Relaxed surfaces of Hf6Zn6N (Fd-3m)

Miller indices refer to the conventional cell with roughly a = 11.9 Å. A slab's termination, or an adsorbate's site, needn't be the most stable one. Unless it was free, the lattice is the bulk crystal's, which may come from another functional.

A (111) slab (48 Hf, 8 N and 48 Zn atoms, net moment 10.8 μB), relaxed in r2SCAN with the first 38 atoms held:
104
Lattice="8.4159 0 0 0 14.5767 0 0 0 28.7431" pbc="T T F"
N 2.104 1.215 11.795
N 6.312 8.503 11.795
Zn 2.104 4.489 12.952
Zn 0.732 6.866 12.952
Zn 3.476 6.866 12.952
Zn 6.312 11.778 12.952
Zn 4.94 14.154 12.952
Zn 7.684 14.154 12.952
Hf 0.503 2.139 13.102
Hf 3.705 2.139 13.102
Hf 6.312 6.654 13.102
Hf 4.71 9.428 13.102
Hf 7.913 9.428 13.102
Hf 2.104 13.942 13.102
Zn 6.312 3.644 13.55
Zn 2.104 10.933 13.55
Zn 6.312 1.215 14.372
Zn 0 4.859 14.372
Zn 4.208 4.859 14.372
Zn 2.104 8.503 14.372
Zn 0 12.147 14.372
Zn 4.208 12.147 14.372
Zn 2.104 6.074 15.193
Zn 6.312 13.362 15.193
Hf 0.503 0.29 15.641
Hf 3.705 0.29 15.641
Hf 2.104 3.064 15.641
Hf 4.71 7.578 15.641
Hf 7.913 7.578 15.641
Hf 6.312 10.352 15.641
Zn 4.94 2.852 15.791
Zn 7.684 2.852 15.791
Zn 6.312 5.228 15.791
Zn 0.732 10.14 15.791
Zn 3.476 10.14 15.791
Zn 2.104 12.517 15.791
N 2.104 1.215 16.948
N 6.312 8.503 16.948
Zn 0.069 0.038 7.697
Zn 4.139 0.038 7.697
Zn 6.312 10.825 7.708
Zn 2.104 1.31 8.297
Zn 6.312 8.417 8.354
Hf 4.721 2.754 8.81
Hf 7.902 2.754 8.81
Hf 6.312 5.461 8.822
Hf 0.54 10.003 8.844
Hf 3.668 10.003 8.844
Hf 2.104 12.75 8.818
Zn 6.312 0.385 8.918
Zn 0.775 5.315 8.946
Zn 3.433 5.315 8.946
Zn 4.936 12.563 8.927
Zn 7.688 12.563 8.927
Zn 2.104 7.605 8.955
N 6.312 3.646 10.086
N 2.104 10.933 10.12
Hf 0.498 0.32 10.484
Hf 3.71 0.32 10.484
Hf 2.104 3.075 10.461
Hf 4.718 7.551 10.462
Hf 7.905 7.551 10.462
Hf 6.312 10.325 10.481
Zn 6.312 13.363 10.948
Zn 2.104 6.075 10.985
Hf 6.312 1.787 11.383
Hf 4.694 4.572 11.357
Hf 7.93 4.572 11.357
Hf 2.104 9.073 11.374
Hf 0.5 11.869 11.396
Hf 3.708 11.869 11.396
Hf 6.312 0.623 17.348
Hf 0.494 5.16 17.364
Hf 3.714 5.16 17.364
Hf 2.104 7.952 17.378
Hf 4.704 12.417 17.368
Hf 7.92 12.417 17.368
Zn 6.312 3.641 17.779
Zn 2.104 10.946 17.774
Hf 0.495 2.14 18.244
Hf 3.713 2.14 18.244
Hf 2.104 13.936 18.243
Hf 6.312 6.665 18.301
Hf 4.724 9.419 18.304
Hf 7.9 9.419 18.304
N 2.104 6.088 18.647
N 6.312 13.345 18.643
Zn 6.312 2.057 19.789
Zn 5.01 4.517 19.814
Zn 7.614 4.517 19.814
Zn 2.104 9.394 19.797
Zn 0.707 11.605 19.821
Zn 3.501 11.605 19.821
Hf 2.104 4.232 19.924
Hf 0.544 6.987 19.911
Hf 3.664 6.987 19.911
Hf 6.312 11.56 19.918
Hf 4.718 14.274 19.921
Hf 7.905 14.274 19.921
Zn 6.312 8.521 20.375
Zn 2.104 1.206 20.503
Zn 0.045 2.441 21.009
Zn 4.163 2.441 21.009
Zn 2.104 13.359 20.991

A (331) slab (48 Hf, 8 N and 48 Zn atoms, net moment 9.6 μB), relaxed in r2SCAN with the first 55 atoms held:
104
Lattice="8.4159 0 0 4.2079 18.342 0 0 0 28.9496" pbc="T T F"
Zn 2.104 4.344 11.744
Zn 4.208 13.515 11.744
Zn 8.416 13.515 11.744
Hf 4.71 5.907 11.892
Hf 7.913 5.907 11.892
Hf 10.52 11.375 12.249
Zn 4.94 11.123 12.308
Zn 7.684 11.123 12.308
Hf 4.71 18.227 12.279
Hf 7.913 18.227 12.279
N 2.104 9.171 12.768
Hf 6.312 8.479 12.931
Zn 2.104 2.12 13.021
Zn 10.52 14.334 12.961
Zn 10.52 16.894 13.11
Zn 6.312 13.326 13.198
Zn 6.312 1.112 13.258
Hf 2.104 6.967 13.288
N 6.312 6.275 13.451
Zn 3.476 4.323 13.911
Zn 9.148 4.323 13.911
Hf 4.71 15.561 13.94
Hf 7.913 15.561 13.94
Hf 6.312 4.07 13.97
Hf 3.705 9.538 14.327
Hf 8.918 9.538 14.327
Zn 4.208 1.931 14.475
Zn 8.416 1.931 14.475
Zn 6.312 11.102 14.475
Hf 3.705 12.665 14.623
Hf 8.918 12.665 14.623
Hf 4.71 6.642 15.01
Hf 7.913 6.642 15.01
Zn 9.148 17.88 15.039
Zn 11.892 17.88 15.039
Hf 6.312 18.133 14.979
N 6.312 15.929 15.499
Zn 2.104 2.749 15.691
Hf 10.52 15.237 15.662
Zn 2.104 5.31 15.84
Zn 6.312 8.877 15.751
Zn 6.312 1.742 15.929
Zn 2.104 7.87 15.989
Hf 6.312 13.724 16.018
N 10.52 13.032 16.181
Zn 4.94 11.081 16.641
Zn 7.684 11.081 16.641
Hf 4.71 3.977 16.67
Hf 7.913 3.977 16.67
Hf 10.52 10.828 16.701
Hf 4.71 16.296 17.057
Hf 7.913 16.296 17.057
Zn 4.208 8.688 17.205
Zn 8.416 8.688 17.205
Zn 10.52 17.859 17.205
Zn 2.104 1.032 7.619
Zn 10.52 18.031 7.933
Hf 4.778 1.988 8.597
Hf 7.845 1.988 8.597
Hf 4.779 17.575 9.222
Hf 7.845 17.575 9.222
Zn 3.458 4.385 9.615
Zn 9.167 4.385 9.614
Hf 6.312 4.528 9.635
N 6.312 2.387 10.136
Hf 2.104 1.77 10.181
Zn 6.312 7.546 10.324
Zn 2.104 6.514 10.486
Hf 6.312 0.142 10.568
N 6.312 17.902 10.766
Zn 9.176 15.903 11.138
Zn 11.864 15.903 11.138
Hf 3.675 8.78 11.291
Hf 8.949 8.78 11.291
Hf 6.312 15.705 11.284
Hf 4.691 2.798 11.618
Hf 7.933 2.798 11.618
Hf 0.515 1.08 17.337
Hf 3.693 1.08 17.338
Zn 3.515 6.334 17.732
Zn 9.109 6.334 17.732
Hf 6.312 6.499 17.693
Hf 3.679 13.407 17.703
Hf 8.945 13.406 17.703
N 6.312 4.328 18.202
Hf 2.104 3.672 18.401
Zn 6.312 12.195 18.428
Zn 10.52 15.641 18.459
Hf 6.312 2.171 18.765
Zn 6.312 14.604 18.807
N 2.104 1.49 18.866
Hf 6.312 17.666 19.409
Zn 9.131 17.86 19.355
Zn 11.909 17.86 19.355
Hf 4.762 4.725 19.762
Hf 7.861 4.726 19.762
Zn 2.104 6.152 19.797
Zn 4.252 15.505 19.751
Zn 8.372 15.504 19.751
Hf 0.544 1.852 20.423
Hf 3.663 1.852 20.424
Zn 6.312 0.599 21.127
Zn 2.104 4.031 21.143
Zn 6.312 3.092 21.37

A (110) slab (36 Hf, 6 N and 36 Zn atoms, net moment 4.7 μB), relaxed in r2SCAN:
78
Lattice="8.4159 0 0 0 11.9018 0 0 0 29.0879" pbc="T T F"
Zn 6.312 11.392 7.6
Zn 2.104 0.696 7.669
Zn 6.312 9.039 8.411
Hf 4.772 1.501 8.785
Hf 7.852 1.501 8.785
Hf 0.552 10.521 8.818
Hf 3.656 10.521 8.818
Hf 2.104 0.834 10.349
Zn 0.765 3.477 10.313
Zn 3.443 3.477 10.313
Hf 6.312 11.108 10.334
N 6.312 1.449 10.362
Hf 6.312 3.7 10.404
Zn 0 5.915 10.44
Zn 4.208 5.915 10.44
Hf 2.104 8.21 10.362
Zn 4.893 8.362 10.361
Zn 7.731 8.362 10.361
N 2.104 10.446 10.414
Zn 2.104 5.405 11.694
Zn 6.312 6.46 11.704
Hf 4.708 1.461 11.927
Hf 7.916 1.461 11.927
Hf 0.511 10.4 11.98
Hf 3.697 10.4 11.98
Zn 6.312 8.904 12.446
Zn 2.104 2.967 12.46
Hf 0.518 7.436 12.939
Hf 3.69 7.436 12.939
Hf 4.718 4.428 12.954
Hf 7.906 4.428 12.954
Zn 2.104 0.509 13.188
Zn 6.312 11.358 13.169
Hf 6.312 2.145 14.544
Zn 0.726 2.437 14.544
Zn 3.482 2.437 14.544
N 6.312 4.444 14.544
Hf 2.104 5.16 14.544
Hf 6.312 6.716 14.544
N 2.104 7.422 14.544
Zn 4.94 9.422 14.544
Zn 7.684 9.422 14.544
Hf 2.104 9.694 14.544
Zn 4.215 11.882 14.544
Zn 8.409 11.882 14.544
Zn 2.104 0.509 15.9
Zn 6.312 11.358 15.919
Hf 4.718 4.428 16.134
Hf 7.906 4.428 16.134
Hf 0.518 7.436 16.149
Hf 3.69 7.436 16.149
Zn 2.104 2.967 16.628
Zn 6.312 8.904 16.642
Hf 0.511 10.4 17.108
Hf 3.697 10.4 17.108
Hf 4.708 1.461 17.161
Hf 7.916 1.461 17.161
Zn 2.104 5.405 17.394
Zn 6.312 6.46 17.384
Zn 0 5.915 18.648
Zn 4.208 5.915 18.648
Hf 2.104 0.834 18.739
N 6.312 1.449 18.726
Hf 6.312 3.7 18.684
Hf 2.104 8.21 18.726
Zn 4.893 8.362 18.726
Zn 7.731 8.362 18.726
N 2.104 10.446 18.674
Zn 0.765 3.477 18.775
Zn 3.443 3.477 18.775
Hf 6.312 11.108 18.754
Hf 4.772 1.501 20.303
Hf 7.852 1.501 20.303
Hf 0.552 10.521 20.269
Hf 3.656 10.521 20.269
Zn 6.312 9.039 20.676
Zn 2.104 0.696 21.419
Zn 6.312 11.392 21.488

A (100) slab (24 Hf, 4 N and 24 Zn atoms, net moment 3.1 μB), relaxed in r2SCAN with the first 18 atoms held:
52
Lattice="8.4159 0 0 0 8.4159 0 0 0 26.1912" pbc="T T F"
Hf 2.104 4.208 11.186
Zn 4.94 4.208 11.446
Zn 7.684 4.208 11.446
Zn 6.312 2.104 11.963
Zn 6.312 6.312 11.963
Zn 4.94 0 12.481
Zn 7.684 0 12.481
Hf 2.104 0 12.74
Hf 0.503 2.606 13.451
Hf 3.705 2.606 13.451
N 2.104 4.208 13.451
Hf 0.503 5.809 13.451
Hf 3.705 5.809 13.451
Hf 6.312 4.208 14.162
Zn 6.312 1.372 14.421
Zn 6.312 7.044 14.421
Zn 0 0 14.939
Zn 4.208 0 14.939
N 6.312 0 7.546
Hf 4.731 1.526 7.605
Hf 7.893 1.526 7.605
Hf 4.731 6.89 7.605
Hf 7.893 6.89 7.605
Hf 2.104 0 8.22
Zn 2.104 2.829 8.342
Zn 2.104 5.587 8.342
Zn 0.048 4.208 8.936
Zn 4.16 4.208 8.936
Zn 6.312 2.857 9.511
Zn 6.312 5.559 9.511
Hf 6.312 0 9.851
N 2.104 0 10.439
Hf 0.495 1.609 10.451
Hf 3.713 1.609 10.451
Hf 0.495 6.807 10.451
Hf 3.713 6.807 10.451
Zn 2.104 1.361 15.394
Zn 2.104 7.055 15.394
Hf 2.104 4.208 15.699
N 6.312 4.208 16.354
Hf 4.705 2.593 16.484
Hf 7.919 2.593 16.484
Hf 4.705 5.823 16.484
Hf 7.919 5.823 16.484
Hf 6.312 0 17.061
Zn 0.715 0 17.408
Zn 3.493 0 17.408
Zn 2.104 2.064 17.865
Zn 2.104 6.352 17.865
Zn 0.777 4.208 18.346
Zn 3.431 4.208 18.346
Hf 6.312 4.208 18.437
